Relaxed structures: Fm-3m Ag(110) on R-3m NaScO2(10-14)

7 cells of Ag(110) on 4 of NaScO2(10-14), with [1-1-1] along [3-2-1-1]; the film is strained by +3.5% and −4.3% in the plane and +0.4% along its normal. The learned potential PET-MAD placed the film on the substrate, for up to three pairs of terminations. DFT then relaxed up to 6 Å on each side of the interface, with the rest of the substrate held and the rest of the film rigid, and the same atoms of each slab alone.

The interface (Ag56Na32O64Sc32), relaxed in r2SCAN+rVV10:
184
Lattice="3.155 6.4756 0 -9.465 6.4756 0 0 0 43.2" pbc="T T F"
Na -1.577 2.211 7.406
O -3.157 4.053 7.443
O -0.002 4.053 7.443
Na -7.887 8.687 7.406
Na -4.732 8.687 7.406
Na -1.577 8.687 7.406
O -6.312 10.529 7.443
O -3.157 10.529 7.443
Sc -4.734 5.35 7.636
Sc -1.579 5.35 7.636
Sc 1.576 5.35 7.636
Sc -4.734 11.825 7.636
O 0.001 0.351 7.664
O -6.309 6.827 7.664
O -3.154 6.827 7.664
O 0.001 6.827 7.664
O -7.888 5.541 9.662
O -4.733 5.541 9.662
O -1.578 5.541 9.662
O 1.577 5.541 9.662
Sc -0.001 0.523 9.756
Na -3.156 3.714 9.793
Na -0.001 3.714 9.793
Sc -6.311 6.999 9.756
Sc -3.156 6.999 9.756
Sc -0.001 6.999 9.756
Na -6.311 10.19 9.793
Na -3.156 10.19 9.793
O -1.577 1.916 9.914
O -7.887 8.392 9.914
O -4.732 8.392 9.914
O -1.577 8.392 9.914
O 0 0.598 11.898
O -6.31 7.073 11.898
O -3.155 7.073 11.898
O 0 7.073 11.898
Sc -1.577 2.028 12.027
Na -4.732 5.265 12.027
Na -1.577 5.265 12.027
Na 1.577 5.265 12.027
Sc -7.888 8.503 12.027
Sc -4.732 8.503 12.027
Sc -1.577 8.503 12.027
Na -4.732 11.741 12.027
O -3.155 3.458 12.155
O 0 3.458 12.155
O -6.31 9.933 12.155
O -3.155 9.933 12.155
O -1.577 2.135 14.157
O -7.887 8.61 14.157
O -4.732 8.61 14.157
O -1.577 8.61 14.157
Na 0 0.327 14.286
Sc -3.155 3.565 14.286
Sc 0 3.565 14.286
Na -6.31 6.803 14.286
Na -3.155 6.802 14.286
Na 0 6.803 14.286
Sc -6.31 10.04 14.286
Sc -3.155 10.04 14.286
O -4.732 4.995 14.414
O -1.577 4.995 14.414
O 1.577 4.995 14.414
O -4.732 11.47 14.414
O -3.155 3.672 16.416
O 0 3.672 16.416
O -6.31 10.147 16.416
O -3.155 10.147 16.416
Na -1.577 1.864 16.544
Sc -4.732 5.102 16.544
Sc -1.577 5.102 16.544
Sc 1.577 5.102 16.544
Na -7.888 8.34 16.544
Na -4.732 8.34 16.544
Na -1.577 8.34 16.544
Sc -4.732 11.577 16.544
O 0 0.056 16.673
O -6.31 6.532 16.673
O -3.155 6.532 16.673
O 0 6.532 16.673
O -4.732 5.209 18.675
O -1.577 5.209 18.675
O 1.577 5.209 18.675
O -4.732 11.685 18.675
Sc 0.003 0.154 18.8
Na -3.155 3.393 18.786
Na 0.011 3.383 18.804
Sc -6.31 6.635 18.809
Sc -3.159 6.641 18.798
Sc -0.001 6.636 18.789
Na -6.313 9.865 18.826
Na -3.164 9.875 18.81
O -1.572 1.575 18.916
O -1.585 8.059 18.915
O -7.881 8.046 18.96
O -4.739 8.06 18.961
O -0.007 0.242 20.927
O -6.3 6.732 20.944
O -0.006 6.74 20.902
O -3.154 6.755 20.919
Sc -1.58 1.658 21.042
Na -1.574 4.929 20.991
Na -4.729 4.955 21.048
Sc -1.576 8.166 21.043
O -3.157 3.12 21.132
Na 1.576 4.917 21.062
Sc -7.889 8.104 21.106
Sc -4.731 8.139 21.101
Na -4.742 11.414 21.094
O 0.023 3.086 21.175
O -3.173 9.611 21.211
O -6.316 9.573 21.263
O -1.599 1.806 23.107
O -1.573 8.325 23.105
Sc -0.065 3.244 23.219
Sc -3.131 3.295 23.19
O -7.897 8.234 23.219
O -4.704 8.289 23.229
O -1.568 4.597 23.262
Na -0.048 6.436 23.293
Na -3.038 6.479 23.34
Sc -6.333 9.715 23.312
Sc -3.1 9.758 23.263
O -4.708 4.639 23.413
O 1.55 4.551 23.46
Na -6.267 6.447 23.494
Na 3.043 6.426 23.479
O -4.745 11.074 23.468
Ag -4.018 5.509 25.829
Ag -8.148 7.758 25.782
Ag -4.403 8.348 25.776
Ag -4.71 11.287 25.785
Ag 0.918 4.085 25.853
Ag -3.427 2.861 26.061
Ag 0.313 6.731 26.076
Ag -0.97 2.128 27.142
Ag -1.557 4.799 27.126
Ag -2.143 7.477 27.161
Ag 2.637 5.858 27.268
Ag -6.113 6.604 27.257
Ag -6.441 9.483 27.27
Ag -2.583 10.23 27.257
Ag 0.724 3.936 28.681
Ag -3.833 5.67 28.677
Ag -8.273 7.633 28.714
Ag -4.292 8.455 28.722
Ag -4.703 11.284 28.721
Ag -3.355 2.935 28.788
Ag 0.247 6.671 28.789
Ag -1.071 2.045 30.125
Ag -1.555 4.804 30.119
Ag -2.033 7.563 30.132
Ag -5.623 3.866 30.157
Ag 2.519 5.746 30.161
Ag -6.055 6.647 30.163
Ag -6.513 9.442 30.163
Ag -3.355 2.957 31.64
Ag 0.701 3.881 31.64
Ag -3.806 5.732 31.64
Ag 0.251 6.657 31.64
Ag -8.313 7.582 31.64
Ag -4.256 8.507 31.64
Ag -4.707 11.282 31.64
Ag -1.102 2.038 33.067
Ag -5.609 3.888 33.067
Ag -1.553 4.813 33.067
Ag 2.503 5.738 33.067
Ag -6.06 6.663 33.067
Ag -2.004 7.588 33.067
Ag -6.511 9.438 33.067
Ag -3.358 2.957 34.569
Ag 0.698 3.882 34.569
Ag -3.809 5.732 34.569
Ag 0.247 6.657 34.569
Ag -8.316 7.582 34.569
Ag -4.26 8.507 34.569
Ag -4.711 11.283 34.569
Ag -1.107 2.032 35.9
Ag -5.614 3.882 35.9
Ag -1.557 4.808 35.9
Ag 2.499 5.733 35.9
Ag -6.064 6.658 35.9
Ag -2.008 7.583 35.9
Ag -6.515 9.433 35.9

The strained slab of Fm-3m Ag(110) alone (Ag56), relaxed in r2SCAN+rVV10:
56
Lattice="3.155 6.4756 0 -9.465 6.4756 0 0 0 23.04" pbc="T T F"
Ag -3.359 2.961 6.504
Ag 0.697 3.886 6.504
Ag -3.81 5.736 6.504
Ag 0.246 6.661 6.504
Ag -8.317 7.586 6.504
Ag -4.261 8.511 6.504
Ag -4.712 11.287 6.504
Ag -1.106 2.035 7.843
Ag -5.613 3.886 7.843
Ag -1.556 4.811 7.843
Ag 2.5 5.736 7.843
Ag -6.064 6.661 7.843
Ag -2.007 7.586 7.843
Ag -6.514 9.436 7.843
Ag -3.359 2.961 9.343
Ag 0.698 3.886 9.343
Ag -3.81 5.736 9.343
Ag 0.247 6.661 9.343
Ag -8.317 7.586 9.343
Ag -4.26 8.511 9.343
Ag -4.711 11.286 9.343
Ag -1.105 2.035 10.762
Ag -5.612 3.885 10.762
Ag -1.556 4.81 10.762
Ag 2.501 5.735 10.762
Ag -6.063 6.66 10.762
Ag -2.006 7.585 10.762
Ag -6.513 9.435 10.762
Ag -3.358 2.96 12.246
Ag 0.698 3.885 12.246
Ag -3.809 5.735 12.246
Ag 0.248 6.66 12.246
Ag -8.316 7.585 12.246
Ag -4.259 8.51 12.246
Ag -4.71 11.285 12.246
Ag -1.106 2.041 13.673
Ag -5.613 3.891 13.673
Ag -1.556 4.816 13.673
Ag 2.5 5.741 13.673
Ag -6.063 6.666 13.673
Ag -2.007 7.591 13.673
Ag -6.514 9.442 13.673
Ag -3.362 2.96 15.175
Ag 0.695 3.885 15.175
Ag -3.812 5.735 15.175
Ag 0.244 6.66 15.175
Ag -8.319 7.585 15.175
Ag -4.263 8.511 15.175
Ag -4.714 11.286 15.175
Ag -1.11 2.035 16.506
Ag -5.617 3.886 16.506
Ag -1.56 4.811 16.506
Ag 2.496 5.736 16.506
Ag -6.068 6.661 16.506
Ag -2.011 7.586 16.506
Ag -6.518 9.436 16.506
